Relaxed structures: Fm-3m LuS(100) on Cmcm InVO4(001)

7 cells of LuS(100) on 4 of InVO4(001), with [001] along [110]; the film is strained by +1.8% and −4.3% in the plane and +0.4% along its normal. The learned potential PET-MAD placed the film on the substrate, for up to three pairs of terminations. DFT then relaxed up to 6 Å on each side of the interface, with the rest of the substrate held and the rest of the film rigid, and the same atoms of each slab alone.

The interface (24 In, 35 Lu, 96 O, 35 S and 24 V atoms), relaxed in r2SCAN+rVV10:
214
Lattice="-1.8725 4.7537 0 -18.5645 -4.7537 0 0 0 48" pbc="T T F"
O -16.48 -3.795 7.448
O -8.134 0.959 7.448
O -11.87 1.271 7.624
O -1.652 1.271 7.624
In -18.39 -4.292 7.882
In -10.044 0.462 7.882
V -16.134 -3.014 9.044
V -7.788 1.74 9.044
O -15.802 -1.381 9.079
O -5.584 -1.381 9.079
O -10.608 -1.126 9.116
V -12.672 1.816 9.091
V -2.454 1.816 9.091
O -2.261 3.628 9.116
O -14.248 1.294 9.196
O -4.029 1.294 9.196
O -17.746 -3.289 9.693
O -9.4 1.465 9.693
O -15.104 -3.782 10.085
O -6.758 0.972 10.085
O -11.962 1.192 10.449
O -1.744 1.192 10.449
In -15.248 -0.009 10.645
In -5.029 -0.009 10.645
In -10.256 0.014 10.981
In -0.038 0.014 10.981
O -13.561 -1.17 11.125
O -5.215 3.584 11.125
O -18.719 -1.135 11.192
O -8.501 -1.135 11.192
O -16.259 -1.007 12.442
O -6.041 -1.007 12.442
O -14.754 1.255 12.445
O -4.535 1.255 12.445
V -17.889 -1.688 12.512
V -12.831 -1.742 12.5
V -7.67 -1.688 12.512
O -11.179 -1.08 12.536
V -4.485 3.012 12.5
O -2.833 3.674 12.536
O -17.944 -3.468 12.578
O -9.598 1.286 12.578
O -18.69 -1.19 13.877
O -13.581 -1.19 13.877
O -8.471 -1.19 13.877
O -5.235 3.564 13.877
In -15.328 0 14.16
In -10.219 0 14.16
In -5.109 0 14.16
In 0 0 14.16
O -15.202 -3.564 14.444
O -11.966 1.19 14.444
O -6.856 1.19 14.444
O -1.747 1.19 14.444
O -17.625 -3.7 15.816
V -15.985 -3.031 15.816
O -15.964 -1.26 15.816
O -10.855 -1.26 15.816
O -5.745 -1.26 15.816
O -14.388 1.054 15.816
O -9.279 1.054 15.816
O -4.17 1.054 15.816
V -12.748 1.723 15.816
V -7.639 1.723 15.816
V -2.53 1.723 15.816
O -2.509 3.494 15.816
O -15.202 -3.564 17.187
O -11.966 1.19 17.187
O -6.856 1.19 17.187
O -1.747 1.19 17.187
In -15.328 0 17.471
In -10.219 0 17.471
In -5.109 0 17.471
In 0 0 17.471
O -18.69 -1.19 17.755
O -13.581 -1.19 17.755
O -8.471 -1.19 17.755
O -5.235 3.564 17.755
O -17.928 -3.494 19.126
V -17.907 -1.723 19.126
V -12.798 -1.723 19.126
V -7.689 -1.723 19.126
O -16.267 -1.054 19.126
O -11.158 -1.054 19.126
O -6.048 -1.054 19.126
O -14.691 1.26 19.126
O -9.582 1.26 19.126
O -4.473 1.26 19.126
V -4.452 3.031 19.126
O -2.812 3.7 19.126
O -18.69 -1.19 20.497
O -13.581 -1.19 20.497
O -8.471 -1.19 20.497
O -5.235 3.564 20.497
In -15.328 0 20.781
In -10.219 0 20.781
In -5.109 0 20.781
In 0 0 20.781
O -15.202 -3.564 21.065
O -11.966 1.19 21.065
O -6.856 1.19 21.065
O -1.747 1.19 21.065
O -17.61 -3.678 22.401
V -15.989 -2.996 22.416
O -5.777 -1.269 22.416
O -15.967 -1.231 22.449
O -4.177 1.087 22.39
V -7.654 1.713 22.423
V -2.519 1.734 22.422
O -2.494 3.5 22.415
O -10.808 -1.306 22.47
O -9.27 0.997 22.477
O -14.378 1.064 22.464
V -12.717 1.676 22.462
O -15.235 -3.498 23.834
O -11.899 1.116 23.81
O -6.893 1.188 23.813
O -1.727 1.188 23.775
In -5.117 0.047 24
In -18.532 -4.743 24.065
In -10.186 -0.123 24.137
In -15.381 0.093 24.143
O -18.788 -1.338 24.34
O -5.214 3.743 24.387
O -13.601 -0.927 24.473
O -8.561 -1.426 24.682
O -17.526 -3.497 25.497
O -5.934 -1.152 25.647
O -4.475 1.418 25.566
O -2.785 3.656 25.582
V -17.991 -1.856 25.692
V -4.375 3.181 25.696
O -16.552 -0.845 25.758
V -9.35 2.746 25.812
O -13.307 -3.196 25.867
V -12.956 -1.498 25.901
O -9.403 0.936 25.92
O -11.209 -1.142 25.96
In -15.403 -3.668 26.729
O -18.873 -1.655 27.17
O -13.737 -0.701 27.207
In -5.265 0.243 27.162
O -4.984 3.843 27.236
Lu -9.89 -0.424 27.444
O -8.155 -1.669 27.452
Lu -19.246 -1.909 29.148
Lu -14.037 -0.074 29.127
Lu -2.429 -0.58 29.192
S -11.623 1.027 29.328
S -18.408 -4.327 29.52
S -3.204 1.866 29.525
Lu -9.391 2.507 29.525
S -16.687 -0.983 29.566
Lu -15.835 -3.384 29.735
S -13.312 -2.499 29.665
S -8.329 0.158 29.661
S -6.784 3.254 29.703
Lu -5.75 0.931 29.873
Lu -11.729 1.129 32.098
S -19.293 -1.928 32.186
S -2.321 -0.531 32.196
S -14.222 0.055 32.183
Lu -18.339 -4.296 32.261
S -15.829 -3.325 32.332
Lu -13.319 -2.331 32.276
S -10.808 -1.248 32.275
Lu -16.756 -0.945 32.259
Lu -8.332 -0.106 32.288
Lu -3.267 1.841 32.266
S -9.287 2.262 32.26
Lu -6.754 3.239 32.323
S -5.792 0.872 32.411
S -18.366 -4.293 34.97
Lu -15.848 -3.274 34.97
S -13.33 -2.255 34.97
Lu -19.303 -1.916 34.97
Lu -10.811 -1.237 34.97
S -16.784 -0.897 34.97
Lu -2.32 -0.558 34.97
S -8.293 -0.218 34.97
Lu -14.266 0.121 34.97
Lu -5.775 0.801 34.97
S -11.748 1.14 34.97
S -3.257 1.819 34.97
Lu -9.229 2.159 34.97
S -6.711 3.178 34.97
S -15.848 -3.274 37.605
S -19.303 -1.916 37.605
S -10.812 -1.237 37.605
S -2.321 -0.558 37.605
S -14.266 0.122 37.605
S -5.775 0.801 37.605
S -9.23 2.159 37.605
Lu -18.367 -4.293 37.679
Lu -13.33 -2.256 37.679
Lu -16.785 -0.898 37.679
Lu -8.293 -0.219 37.679
Lu -11.748 1.14 37.679
Lu -3.257 1.819 37.679
Lu -6.711 3.177 37.679
Lu -15.846 -3.276 40.169
Lu -19.301 -1.918 40.169
Lu -10.809 -1.239 40.169
Lu -2.318 -0.559 40.169
Lu -14.264 0.12 40.169
Lu -5.773 0.799 40.169
Lu -9.227 2.157 40.169
S -18.364 -4.294 40.525
S -13.327 -2.257 40.525
S -16.782 -0.898 40.525
S -8.29 -0.219 40.525
S -11.745 1.139 40.525
S -3.254 1.818 40.525
S -6.708 3.176 40.525

The strained slab of Fm-3m LuS(100) alone (35 Lu and 35 S atoms), relaxed in r2SCAN+rVV10:
70
Lattice="-1.8725 4.7537 0 -18.5645 -4.7537 0 0 0 25.6" pbc="T T F"
S -18.344 -4.286 7.227
S -13.308 -2.249 7.228
S -16.762 -0.891 7.228
S -8.271 -0.212 7.228
S -11.726 1.147 7.227
S -3.235 1.826 7.227
S -6.689 3.184 7.228
Lu -15.826 -3.268 7.633
Lu -19.281 -1.909 7.633
Lu -10.789 -1.23 7.633
Lu -2.298 -0.551 7.633
Lu -14.244 0.128 7.633
Lu -5.753 0.807 7.633
Lu -9.207 2.165 7.633
Lu -18.345 -4.286 10.021
Lu -13.308 -2.248 10.021
Lu -16.763 -0.89 10.021
Lu -8.272 -0.211 10.021
Lu -11.726 1.147 10.021
Lu -3.234 1.826 10.021
Lu -6.689 3.184 10.021
S -15.826 -3.267 10.188
S -19.28 -1.909 10.188
S -10.79 -1.23 10.188
S -2.299 -0.551 10.188
S -14.244 0.128 10.188
S -5.753 0.807 10.188
S -9.207 2.166 10.188
S -18.345 -4.285 12.802
Lu -15.826 -3.267 12.802
S -13.308 -2.248 12.802
Lu -19.281 -1.908 12.802
Lu -10.79 -1.229 12.802
S -16.763 -0.89 12.802
Lu -2.299 -0.55 12.802
S -8.271 -0.211 12.802
Lu -14.244 0.129 12.802
Lu -5.753 0.808 12.802
S -11.726 1.148 12.802
S -3.235 1.827 12.802
Lu -9.208 2.166 12.802
S -6.689 3.185 12.802
S -15.827 -3.267 15.437
S -19.281 -1.908 15.437
S -10.79 -1.229 15.437
S -2.299 -0.55 15.437
S -14.245 0.129 15.437
S -5.753 0.808 15.437
S -9.208 2.166 15.437
Lu -18.345 -4.286 15.511
Lu -13.308 -2.249 15.511
Lu -16.763 -0.89 15.511
Lu -8.271 -0.211 15.511
Lu -11.726 1.147 15.511
Lu -3.235 1.826 15.511
Lu -6.689 3.184 15.511
Lu -15.824 -3.269 18.001
Lu -19.279 -1.91 18.001
Lu -10.788 -1.231 18.001
Lu -2.296 -0.552 18.001
Lu -14.242 0.127 18.001
Lu -5.751 0.806 18.001
Lu -9.206 2.164 18.001
S -18.342 -4.286 18.357
S -13.305 -2.249 18.357
S -16.76 -0.891 18.357
S -8.269 -0.212 18.357
S -11.723 1.146 18.357
S -3.232 1.826 18.357
S -6.687 3.184 18.357
